Relaxed crystal structures

PdTe2O5 (C2/c), relaxed in HSE06+D3:
{"group": "C2/c", "cell": {"a": 12.292, "b": 5.366, "c": 7.453, "beta": 111.82}, "sites": [["Pd", "4a", 0, 0, 0], ["Te", "8f", 0.1557, 0.4616, 0.3416], ["O", "8f", 0.1305, 0.2424, 0.1366], ["O", "8f", 0.1378, 0.2298, 0.5203], ["O", "4e", 0, 0.5883, 0.25]]}

PdTe7O15 (P1), relaxed in HSE06+D3:
{"group": "P1", "cell": {"a": 6.666, "b": 6.674, "c": 7.387, "alpha": 89.77, "beta": 90.33, "gamma": 87.26}, "sites": [["Pd", "1a", 0.0182, -0.0057, 0.9791], ["Te", "1a", 0.5084, 0.4896, -0.0055], ["Te", "1a", 1.0184, 0.0021, 0.4493], ["Te", "1a", 0.4848, 0.4986, 0.4946], ["Te", "1a", 0.502, 0.0131, 0.2652], ["Te", "1a", 0.0014, 0.5284, 0.2254], ["Te", "1a", 0.5638, 0.982, 0.7635], ["Te", "1a", -0.0038, 0.4686, 0.7408], ["O", "1a", 0.1587, 0.0323, 0.2204], ["O", "1a", 0.6973, 0.5247, 0.1819], ["O", "1a", 0.8466, 0.9543, 0.7484], ["O", "1a", 0.3028, 0.4853, 0.6884], ["O", "1a", 0.4129, 0.2056, 0.4378], ["O", "1a", 0.9287, 0.7195, 0.4039], ["O", "1a", 0.5329, 0.7921, 0.9468], ["O", "1a", 0.0663, 0.2848, 0.9236], ["O", "1a", 0.5254, 0.1802, 0.0621], ["O", "1a", 0.0305, 0.698, 0.0264], ["O", "1a", 0.5071, 0.8126, 0.5672], ["O", "1a", 0.9731, 0.307, 0.5349], ["O", "1a", 0.6867, 0.417, 0.807], ["O", "1a", 0.7793, 0.0856, 0.3333], ["O", "1a", 0.307, 0.5926, 0.3131]]}

PdTe6O13 (R-3), relaxed in HSE06+D3:
{"group": "R-3", "cell": {"a": 10.18, "c": 19.081}, "sites": [["Pd", "6c", 0, 0, 0.2436], ["Te", "18f", 0.0616, 0.2335, 0.9089], ["Te", "18f", 0.0826, 0.2375, 0.4044], ["O", "6c", 0, 0, 0.4097], ["O", "18f", 0.0025, 0.2516, 0.5535], ["O", "18f", 0.0529, 0.1809, 0.073], ["O", "18f", 0.0542, 0.2049, 0.8127], ["O", "18f", 0.0965, 0.8868, 0.307]]}

PdTe6O13 (P-1), no spin, relaxed in HSE06+D3:
{"group": "P-1", "cell": {"a": 8.129, "b": 9.346, "c": 8.688, "alpha": 68.55, "beta": 74.02, "gamma": 73.72}, "sites": [["Pd", "2i", 0.7402, 0.7612, 0.7715], ["Te", "2i", 0.499, 0.1297, 0.5902], ["Te", "2i", 0.5435, 0.4834, 0.1859], ["Te", "2i", 0.1788, 0.5414, 0.494], ["Te", "2i", 0.305, 0.9021, 0.0514], ["Te", "2i", 0.0334, 0.3174, 0.927], ["Te", "2i", 0.9045, 0.0286, 0.3326], ["O", "2i", 0.4214, 0.405, 0.4173], ["O", "2i", 0.092, 0.8841, 0.204], ["O", "2i", 0.2078, 0.1348, 0.9373], ["O", "2i", 0.8682, 0.1913, 0.1276], ["O", "2i", 0.7097, 0.1801, 0.4555], ["O", "2i", 0.3738, 0.666, 0.1892], ["O", "2i", 0.2166, 0.4154, 0.7121], ["O", "2i", 0.5686, 0.9043, 0.6163], ["O", "2i", 0.5727, 0.6135, 0.8995], ["O", "2i", 0.9069, 0.5899, 0.5751], ["O", "2i", 0.5854, 1.0511, 0.8141], ["O", "2i", 0.8876, 0.6163, 0.9328], ["O", "2i", 0.9283, 0.8932, 0.6292]]}

Rh2Te6O15 (R-3), relaxed in HSE06+D3:
{"group": "R-3", "cell": {"a": 15.112, "c": 9.423}, "sites": [["Rh", "3a", 0, 0, 0], ["Rh", "9e", 0.5, 0, 0], ["Te", "18f", 0.9305, 0.1025, 0.3115], ["Te", "18f", 0.0085, 0.268, 0.0217], ["O", "18f", 0.8852, 0.066, 0.629], ["O", "18f", 0.8745, 0.9521, 0.878], ["O", "18f", 0.5338, 0.0007, 0.2076], ["O", "18f", 0.0439, 0.6444, 0.941], ["O", "18f", 0.9324, 0.2184, 0.2193]]}

PdTe7O15 (P1), relaxed in HSE06+D3:
{"group": "P1", "cell": {"a": 5.178, "b": 5.557, "c": 12.024, "alpha": 88.19, "beta": 92.54, "gamma": 91.25}, "sites": [["Pd", "1a", 1.0389, 0.1416, 0.0924], ["Te", "1a", 0.4861, 0.8669, 0.6171], ["Te", "1a", 0.9703, 0.6291, 0.3812], ["Te", "1a", 0.5565, 0.36, 0.8958], ["Te", "1a", 0.9993, 0.863, 0.8831], ["Te", "1a", 0.4999, 0.1233, 0.3758], ["Te", "1a", 0.0172, 0.3619, 0.6168], ["Te", "1a", 0.4606, 0.6441, 0.1313], ["O", "1a", 0.344, 0.819, 0.4723], ["O", "1a", 0.8547, 0.6596, 0.5279], ["O", "1a", 0.7248, 0.3237, 0.0335], ["O", "1a", 0.8809, 0.8471, 0.0258], ["O", "1a", 0.6344, 0.1605, 0.5248], ["O", "1a", 0.1339, 0.3306, 0.4715], ["O", "1a", 0.3746, 0.6365, 0.9722], ["O", "1a", 0.2168, 0.0606, 0.6673], ["O", "1a", 0.3222, 0.9457, 0.1575], ["O", "1a", 0.798, 0.5876, 0.8301], ["O", "1a", 0.6825, 0.4286, 0.333], ["O", "1a", 0.7725, 0.9278, 0.3329], ["O", "1a", 0.7607, 0.0973, 0.8274], ["O", "1a", 0.1892, 0.4345, 0.1695], ["O", "1a", 0.295, 0.5631, 0.6738]]}

NiTe3O8 (Ia-3), relaxed in HSE06+D3:
{"group": "Ia-3", "cell": {"a": 10.605}, "sites": [["Ni", "8a", 0, 0, 0], ["Te", "24d", 0.2155, 0, 0.25], ["O", "48e", 0.434, 0.1268, 0.3967], ["O", "16c", 0.175, 0.175, 0.175]]}

Te2O4I (P-1), relaxed in r2SCAN+rVV10:
{"group": "P-1", "cell": {"a": 5.455, "b": 5.491, "c": 11.06, "alpha": 78.82, "beta": 101.05, "gamma": 90.34}, "sites": [["Te", "2i", 0.0781, 0.0698, 0.1349], ["Te", "2i", 0.5273, 0.5778, 0.1329], ["O", "2i", 0.6395, 0.3072, 0.036], ["O", "2i", 0.8911, 0.804, 0.0344], ["O", "2i", 0.376, 0.8677, 0.1825], ["O", "2i", 0.272, 0.3633, 0.1867], ["I", "2i", 1.1069, 0.452, 0.4056]]}

NiTe7O15 (P1), relaxed in HSE06+D3:
{"group": "P1", "cell": {"a": 5.205, "b": 5.546, "c": 12.017, "alpha": 87.41, "beta": 91.82, "gamma": 91.4}, "sites": [["Ni", "1a", 0.023, 0.1375, 0.1109], ["Te", "1a", 0.4844, 0.8638, 0.6176], ["Te", "1a", 0.9716, 0.6332, 0.381], ["Te", "1a", 0.561, 0.3446, 0.905], ["Te", "1a", 0.9918, 0.8496, 0.8834], ["Te", "1a", 0.5022, 0.1263, 0.3765], ["Te", "1a", 0.0165, 0.3588, 0.6168], ["Te", "1a", 0.4438, 0.6404, 0.1367], ["O", "1a", 0.3496, 0.8187, 0.4724], ["O", "1a", 0.8552, 0.6618, 0.528], ["O", "1a", 0.749, 0.3231, 0.0365], ["O", "1a", 0.8829, 0.858, 0.0257], ["O", "1a", 0.6347, 0.1607, 0.5247], ["O", "1a", 0.1336, 0.3325, 0.4707], ["O", "1a", 0.3607, 0.613, 0.9781], ["O", "1a", 0.215, 0.0575, 0.6665], ["O", "1a", 0.3049, 0.9428, 0.1577], ["O", "1a", 0.7716, 0.5887, 0.8311], ["O", "1a", 0.6857, 0.4351, 0.3336], ["O", "1a", 0.775, 0.9364, 0.3293], ["O", "1a", 0.7792, 0.104, 0.8274], ["O", "1a", 0.1803, 0.4293, 0.1814], ["O", "1a", 0.2903, 0.5591, 0.6737]]}

NiTe7O15 (P1), relaxed in r2SCAN+rVV10:
{"group": "P1", "cell": {"a": 5.135, "b": 5.534, "c": 12.216, "alpha": 88.25, "beta": 94.14, "gamma": 91.18}, "sites": [["Ni", "1a", 0.044, 0.1369, 0.0886], ["Te", "1a", 0.4931, 0.862, 0.617], ["Te", "1a", 0.9653, 0.6295, 0.3827], ["Te", "1a", 0.5753, 0.3551, 0.8966], ["Te", "1a", 1.0217, 0.87, 0.8871], ["Te", "1a", 0.4873, 0.1237, 0.3762], ["Te", "1a", 0.0175, 0.3576, 0.6168], ["Te", "1a", 0.4494, 0.6404, 0.132], ["O", "1a", 0.3414, 0.8124, 0.4723], ["O", "1a", 0.8559, 0.6638, 0.5278], ["O", "1a", 0.7586, 0.3222, 0.0331], ["O", "1a", 0.8908, 0.866, 0.0256], ["O", "1a", 0.6305, 0.1626, 0.5248], ["O", "1a", 0.1258, 0.3247, 0.472], ["O", "1a", 0.3782, 0.6347, 0.9735], ["O", "1a", 0.2127, 0.0498, 0.6653], ["O", "1a", 0.3038, 0.9463, 0.1539], ["O", "1a", 0.8131, 0.5923, 0.8334], ["O", "1a", 0.6591, 0.4362, 0.3355], ["O", "1a", 0.7706, 0.935, 0.3341], ["O", "1a", 0.7717, 0.101, 0.8239], ["O", "1a", 0.1858, 0.4116, 0.1621], ["O", "1a", 0.3137, 0.5519, 0.6719]]}

PdTe2O5 (P-421m), relaxed in HSE06+D3:
{"group": "P-42_1m", "cell": {"a": 8.17, "c": 3.718}, "sites": [["Pd", "2a", 0, 0, 0], ["Te", "4e", 0.1571, 0.6571, 0.2938], ["O", "2c", 0, 0.5, 0.447], ["O", "8f", 0.2582, 0.5172, -0.0358]]}

PdTe15O31 (P1), relaxed in HSE06+D3:
{"group": "P1", "cell": {"a": 9.434, "b": 9.56, "c": 7.438, "alpha": 89.65, "beta": 90.15, "gamma": 89.95}, "sites": [["Pd", "1a", 0.0188, 0.017, 0.9685], ["Te", "1a", 0.5145, 0.0075, -0.0017], ["Te", "1a", 0.0074, 0.5067, -0.0013], ["Te", "1a", 0.5139, 0.514, 0.0028], ["Te", "1a", -0.0058, -0.0005, 0.5042], ["Te", "1a", 0.4864, 0.9864, 0.4956], ["Te", "1a", 0.9957, 0.4904, 0.4972], ["Te", "1a", 0.4872, 0.4935, 0.4808], ["Te", "1a", 0.2221, 0.24, 0.2371], ["Te", "1a", 0.7416, 0.2603, 0.2494], ["Te", "1a", 0.2273, 0.7695, 0.2352], ["Te", "1a", 0.7465, 0.7669, 0.262], ["Te", "1a", 0.2665, 0.2488, 0.7385], ["Te", "1a", 0.7641, 0.2403, 0.7526], ["Te", "1a", 0.2588, 0.7368, 0.748], ["Te", "1a", 0.7651, 0.7455, 0.7638], ["O", "1a", 0.068, 0.1129, 0.1977], ["O", "1a", 0.5737, 0.127, 0.1822], ["O", "1a", 0.0747, 0.6165, 0.1904], ["O", "1a", 0.5756, 0.6236, 0.1936], ["O", "1a", 0.9533, 0.9074, 0.7293], ["O", "1a", 0.4284, 0.8705, 0.6862], ["O", "1a", 0.9281, 0.382, 0.6903], ["O", "1a", 0.4216, 0.3689, 0.6756], ["O", "1a", 0.1231, 0.3191, 0.4361], ["O", "1a", 0.619, 0.3202, 0.4317], ["O", "1a", 0.1104, 0.8257, 0.4281], ["O", "1a", 0.6108, 0.8157, 0.4357], ["O", "1a", 0.3645, 0.1707, 0.9333], ["O", "1a", 0.884, 0.1759, 0.9329], ["O", "1a", 0.3781, 0.6816, 0.9387], ["O", "1a", 0.8841, 0.6847, 0.9481], ["O", "1a", 0.1687, 0.3643, 0.0519], ["O", "1a", 0.6819, 0.3771, 0.0583], ["O", "1a", 0.1656, 0.8706, 0.0336], ["O", "1a", 0.6826, 0.8761, 0.065], ["O", "1a", 0.3073, 0.1111, 0.5704], ["O", "1a", 0.8246, 0.1345, 0.5562], ["O", "1a", 0.3191, 0.6208, 0.5583], ["O", "1a", 0.8385, 0.6467, 0.5683], ["O", "1a", 0.6261, 0.0706, 0.8064], ["O", "1a", 0.1304, 0.5651, 0.8139], ["O", "1a", 0.6341, 0.5832, 0.8161], ["O", "1a", 0.857, 0.9343, 0.3434], ["O", "1a", 0.3652, 0.9384, 0.3048], ["O", "1a", 0.8685, 0.4356, 0.3173], ["O", "1a", 0.375, 0.4379, 0.2933]]}
